Relaxed structures from a DFT study of Hf on Al's site in Al2O3 (R-3c)

They can include metastable forms and reference structures, such as a clean host or a free molecule. Learned potentials proposed many of the starting structures, and made any amorphous part.

A periodic cell (Al75HfO114, charge -1), relaxed in r2SCAN:
190
Lattice="4.7594 10.9914 -4.332 7.1392 -9.6175 -4.332 -11.8986 -1.3739 -4.332" pbc="T T T"
O -0.739 -1.49 -11.905
O -0.944 1.375 -11.899
O 1.613 0.055 -11.844
Al 0.003 0 -11.059
Al 2.379 1.374 -10.759
Al 0.013 -2.743 -10.58
Al -2.374 1.372 -10.587
O -4.016 -1.266 -9.753
O -1.64 -5.355 -9.747
O -3.835 -4.118 -9.74
O 0.926 -4.124 -9.745
O -1.646 -2.851 -9.749
O 3.106 -2.857 -9.748
O 0.715 -1.281 -9.71
O 5.493 -1.265 -9.746
O -1.463 -0.004 -9.746
O 3.309 0.002 -9.742
O -4.018 1.263 -9.744
O 0.726 1.254 -9.742
O 5.511 1.26 -9.71
O -1.648 2.86 -9.748
O 3.102 2.865 -9.742
O -3.833 4.105 -9.746
O 0.912 4.143 -9.71
O -1.656 5.381 -9.745
Al -4.762 -5.5 -8.891
Al 0.013 -5.505 -8.9
Al -2.369 -1.372 -8.906
Al 2.385 -1.355 -8.918
Al 7.131 -1.366 -8.906
Al -4.75 2.742 -8.902
Al 0.013 2.733 -8.918
Al 4.74 2.743 -8.918
Al -2.395 6.862 -8.9
Al -4.705 -8.266 -8.363
Al -2.373 -4.127 -8.422
Al 2.375 -4.112 -8.425
Al -4.743 -0.005 -8.426
Al 0.012 0.006 -8.425
Al 4.747 0.008 -8.424
Al 9.519 0.009 -8.422
Al -2.369 4.12 -8.425
Al 2.378 4.107 -8.424
Al -4.768 8.302 -8.363
O -5.491 -6.761 -7.574
O -0.718 -6.741 -7.567
O -3.301 -5.485 -7.573
O 1.464 -5.489 -7.58
O -5.493 -4.246 -7.578
O -0.724 -4.23 -7.585
O 4.016 -4.223 -7.576
O -3.091 -2.646 -7.58
O 1.653 -2.641 -7.578
O 6.412 -2.633 -7.582
O -5.607 -1.431 -7.597
O -0.925 -1.37 -7.577
O 3.844 -1.387 -7.592
O 8.595 -1.354 -7.58
O -3.107 -0.116 -7.582
O 1.657 -0.115 -7.567
O 6.407 -0.116 -7.577
O -5.443 1.499 -7.579
O -0.745 1.485 -7.592
O 4.029 1.492 -7.567
O 8.783 1.488 -7.585
O 1.451 2.743 -7.567
O -3.286 2.754 -7.576
O 6.219 2.752 -7.578
O -5.478 4.016 -7.584
O -0.734 4.01 -7.578
O 4.038 4.023 -7.592
O 8.78 4.013 -7.58
O -7.856 5.61 -7.578
O -3.107 5.598 -7.58
O 1.655 5.607 -7.577
O -5.679 6.869 -7.574
O -0.922 6.863 -7.585
O -3.1 8.113 -7.567
O -0.855 -9.622 -7.512
O -3.139 -8.295 -7.512
Al -7.135 -6.878 -6.741
Al -2.382 -6.873 -6.727
Al 2.37 -6.87 -6.741
Al -4.726 -2.784 -6.739
Al -0.002 -2.751 -6.748
Al 4.764 -2.745 -6.745
Al 9.533 -2.701 -6.739
Al -7.061 1.431 -6.7
Al -2.38 1.368 -6.745
Al 2.379 1.374 -6.707
Al 7.142 1.374 -6.748
Al -4.755 5.503 -6.741
Al -0.002 5.499 -6.748
Al 4.754 5.498 -6.745
Al -2.382 9.621 -6.727
Al -0.005 -5.5 -6.255
Al 4.725 -5.474 -6.252
Al -7.056 -1.401 -6.271
Al -2.389 -1.386 -6.263
Al 2.383 -1.389 -6.272
Al 7.153 -1.376 -6.263
Al -9.538 2.833 -6.271
Al -4.724 2.766 -6.252
Al -0.016 2.752 -6.272
Al 4.77 2.759 -6.272
Al 7.137 6.83 -6.252
Al -2.382 6.876 -6.255
Al 2.373 6.883 -6.263
Al 2.368 -9.609 -6.248
Al -4.762 -5.51 -6.248
Al -9.519 0 -5.507
O 3.108 -8.127 -5.413
O 0.92 -6.873 -5.416
O 5.638 -6.84 -5.418
O -1.652 -5.601 -5.414
O 3.091 -5.603 -5.414
O 7.862 -5.599 -5.4
O -8.795 -4.062 -5.418
O -4.027 -4.019 -5.417
O 0.722 -4.022 -5.412
O 5.484 -4.008 -5.412
O -6.198 -2.773 -5.415
O -1.469 -2.76 -5.421
O 3.3 -2.756 -5.41
O -8.701 -1.607 -5.383
O -4.029 -1.49 -5.408
O 0.71 -1.514 -5.44
O 5.51 -1.507 -5.424
O -6.401 0.112 -5.4
O -1.681 0.103 -5.424
O 3.174 0.06 -5.45
O 0.844 1.342 -5.45
O -3.834 1.376 -5.412
O 5.715 1.372 -5.44
O -8.537 1.511 -5.383
O -1.657 2.641 -5.41
O -6.364 2.658 -5.418
O 3.119 2.719 -5.45
O -4.019 4.246 -5.414
O 5.495 4.236 -5.41
O 0.713 4.264 -5.44
O -1.465 5.507 -5.412
O 3.309 5.526 -5.424
O 0.724 6.773 -5.421
O 5.487 6.754 -5.412
O 3.103 8.355 -5.408
O 0.912 9.618 -5.417
Al 4.76 -8.227 -4.568
Al -2.383 -4.133 -4.574
Al 2.369 -4.128 -4.57
Al -4.762 0.004 -4.559
Al -0.057 -0.049 -4.615
Al 4.83 -0.025 -4.615
Al -2.38 4.133 -4.57
Al 2.365 4.195 -4.615
Al 4.763 8.243 -4.559
Al 2.372 -6.878 -4.093
Al -4.768 -2.752 -4.09
Al -0.013 -2.76 -4.094
Al 4.756 -2.761 -4.093
Al -2.39 1.382 -4.093
Al -0.005 5.513 -4.094
Al 4.771 5.5 -4.093
Al -7.187 1.337 -4.031
Hf 2.379 1.374 -3.839
O -0.927 -4.122 -3.25
O 3.837 -4.134 -3.252
O -0.816 -1.299 -3.265
O 4.034 -1.258 -3.26
O 1.319 -0.26 -3.288
O -0.727 1.256 -3.26
O 4.324 1.273 -3.288
O -3.119 2.865 -3.252
O 1.494 3.109 -3.288
O 3.83 4.123 -3.26
O 1.662 5.477 -3.265
O 1.648 -5.401 -3.244
O -3.126 -2.871 -3.248
O 1.64 -2.906 -3.247
O -5.48 -1.269 -3.241
O -3.311 0.009 -3.246
O -5.49 1.266 -3.242
O -0.958 4.154 -3.247
Al 2.389 -1.471 -2.368
Al -2.428 -1.386 -2.407
Al -0.089 2.787 -2.368
Al -0.065 -0.06 -1.939
O 0.917 -1.383 -1.068
O -1.683 -0.117 -1.083
O 0.579 1.469 -1.051
